Relaxed surfaces of CrN (P-6m2)

Miller indices refer to the conventional cell with roughly a = 2.7 Å, c = 2.6 Å. A slab's termination, or an adsorbate's site, needn't be the most stable one. Unless it was free, the lattice is the bulk crystal's, which may come from another functional.

A (10-11) slab (24 Cr and 24 N atoms), relaxed in r2SCAN with the first 16 atoms held:
48
Lattice="3.7646 0 0 0.1736 10.2993 0 0 0 23.3904" pbc="T T F"
N 2.729 4.932 10.641
N 0.934 10.081 10.641
N 1.672 2.331 10.705
N 3.642 7.481 10.705
Cr 2.643 0.53 10.934
Cr 0.847 5.68 10.934
Cr 3.555 3.079 10.999
Cr 1.759 8.229 10.999
N 0.76 4.245 12.391
N 2.729 9.395 12.391
N 3.468 1.645 12.456
N 1.672 6.795 12.456
Cr 1.585 2.393 12.749
Cr 2.643 4.993 12.685
Cr 3.555 7.542 12.749
Cr 0.847 10.143 12.685
N 0.96 1.153 7.27
N 1.904 3.733 7.283
N 2.929 6.303 7.27
N 3.874 8.883 7.283
Cr 2.75 1.936 7.518
Cr 3.694 4.505 7.542
Cr 0.955 7.086 7.518
Cr 1.898 9.655 7.542
N 2.751 0.448 8.939
N 0.956 5.598 8.939
N 3.662 3.016 8.97
N 1.867 8.166 8.97
Cr 0.835 1.21 9.193
Cr 1.78 3.767 9.225
Cr 2.805 6.36 9.193
Cr 3.75 8.917 9.225
N 2.551 3.56 14.131
N 0.755 8.71 14.131
N 1.519 0.953 14.171
N 3.488 6.103 14.171
Cr 3.386 1.708 14.504
Cr 0.673 4.298 14.476
Cr 1.591 6.858 14.504
Cr 2.642 9.448 14.476
N 0.558 2.85 15.927
N 2.527 7.999 15.927
N 3.276 0.302 15.961
N 1.481 5.452 15.961
Cr 1.409 0.999 16.1
Cr 2.463 3.611 16.12
Cr 3.378 6.149 16.1
Cr 0.667 8.76 16.12

A (11-22) slab (12 Cr and 12 N atoms), relaxed in r2SCAN:
24
Lattice="3.7646 0 0 0 4.7941 0 0 0 24.6913" pbc="T T F"
N 2.873 1.719 7.189
Cr 0.953 2.33 7.28
N 1.662 3.97 8.132
Cr 3.455 0.075 8.163
N 0.796 1.574 9.074
Cr 2.671 2.413 9.051
N 3.478 3.977 10.042
Cr 1.572 4.76 9.991
N 2.566 1.586 10.924
Cr 0.684 2.379 10.927
N 1.506 3.984 11.905
Cr 3.371 4.782 11.892
N 0.579 1.587 12.786
Cr 2.479 2.385 12.799
N 3.285 3.983 13.767
Cr 1.402 4.776 13.764
N 2.373 1.58 14.649
Cr 0.514 2.363 14.7
Cr 3.179 0.016 15.641
N 1.29 3.971 15.618
Cr 2.396 2.472 16.528
N 0.424 1.573 16.559
Cr 1.133 4.726 17.411
N 2.978 4.116 17.502

A (10-10) slab (12 Cr and 12 N atoms), relaxed in r2SCAN with the first 8 atoms held:
24
Lattice="3.7646 0 0 -0.1736 3.7606 0 0 0 27.0687" pbc="T T F"
N -0.051 1.846 11.934
N 1.745 3.726 11.934
Cr 1.832 1.845 12.738
Cr -0.137 3.726 12.738
N 0.862 0.975 14.331
N 2.657 2.855 14.331
Cr 2.744 0.975 15.135
Cr 0.774 2.855 15.135
N -0.065 1.859 7.296
N 1.731 3.74 7.296
Cr 1.819 1.858 7.893
Cr -0.15 3.738 7.893
N 0.875 0.962 9.538
N 2.671 2.842 9.538
Cr 2.748 0.971 10.333
Cr 0.779 2.851 10.333
N -0.054 1.849 16.732
N 1.741 3.73 16.732
Cr 1.841 1.837 17.529
Cr -0.128 3.717 17.529
N 0.851 0.985 19.196
N 2.646 2.865 19.196
Cr 2.742 0.976 19.771
Cr 0.773 2.857 19.771

A (20-21) slab (40 Cr and 40 N atoms), relaxed in r2SCAN with the first 32 atoms held:
80
Lattice="7.0725 0 0 0.5732 8.9075 0 0 0 24.2332" pbc="T T F"
Cr 2.197 1.72 10.372
Cr 6.019 6.173 10.372
Cr 0.572 3.885 10.452
N 5.608 4.176 10.55
Cr 4.395 8.338 10.452
N 2.359 8.63 10.55
N 0.161 1.888 10.629
N 3.983 6.342 10.629
Cr 4.108 3.114 11.449
Cr 0.858 7.568 11.449
Cr 5.733 0.826 11.529
Cr 2.483 5.279 11.529
N 3.697 1.117 11.627
N 0.447 5.571 11.627
N 2.072 3.283 11.707
N 5.895 7.736 11.707
Cr 2.197 0.055 12.527
Cr 6.019 4.509 12.527
Cr 0.572 2.22 12.607
Cr 4.395 6.674 12.607
N 5.608 2.512 12.705
N 2.359 6.965 12.705
N 0.161 0.224 12.784
N 3.983 4.677 12.784
Cr 4.108 1.45 13.604
Cr 0.858 5.904 13.604
Cr 2.483 3.615 13.684
Cr 6.306 8.069 13.684
N 0.447 3.906 13.782
N 4.27 8.36 13.782
N 2.072 1.618 13.861
N 5.895 6.072 13.861
N 2.19 1.678 7.353
Cr 0.202 1.884 7.365
Cr 5.586 4.187 7.399
N 6.013 6.131 7.353
Cr 4.025 6.337 7.365
Cr 2.337 8.64 7.399
N 6.965 0.03 7.513
N 5.34 2.212 7.511
N 3.716 4.484 7.513
N 2.091 6.666 7.511
Cr 3.845 1.18 8.213
Cr 2.221 3.438 8.204
Cr 0.595 5.634 8.213
Cr 6.044 7.891 8.204
N 7.306 3.662 8.318
N 4.056 8.116 8.318
Cr 0.173 0.275 9.437
Cr 5.716 2.486 9.372
Cr 3.996 4.729 9.437
Cr 2.467 6.94 9.372
N 3.694 2.761 9.505
N 7.517 7.215 9.505
N 5.306 0.521 9.609
N 2.057 4.974 9.609
Cr 6.091 2.867 14.725
Cr 2.841 7.321 14.725
Cr 0.637 0.592 14.758
N 5.722 0.894 14.78
N 4.075 3.07 14.815
Cr 4.46 5.046 14.758
N 2.472 5.348 14.78
N 0.825 7.524 14.815
N 0.301 2.066 16.126
N 4.124 6.519 16.126
N 5.691 4.25 16.195
N 2.441 8.704 16.195
Cr 5.866 0.958 16.649
Cr 2.616 5.412 16.649
Cr 2.163 1.68 16.695
Cr 4.197 3.187 16.673
Cr 5.986 6.134 16.695
Cr 0.948 7.64 16.673
Cr 0.498 3.954 16.788
Cr 4.321 8.408 16.788
N 4.098 1.411 17.14
N 2.466 3.624 17.15
N 0.848 5.865 17.14
N 6.289 8.078 17.15
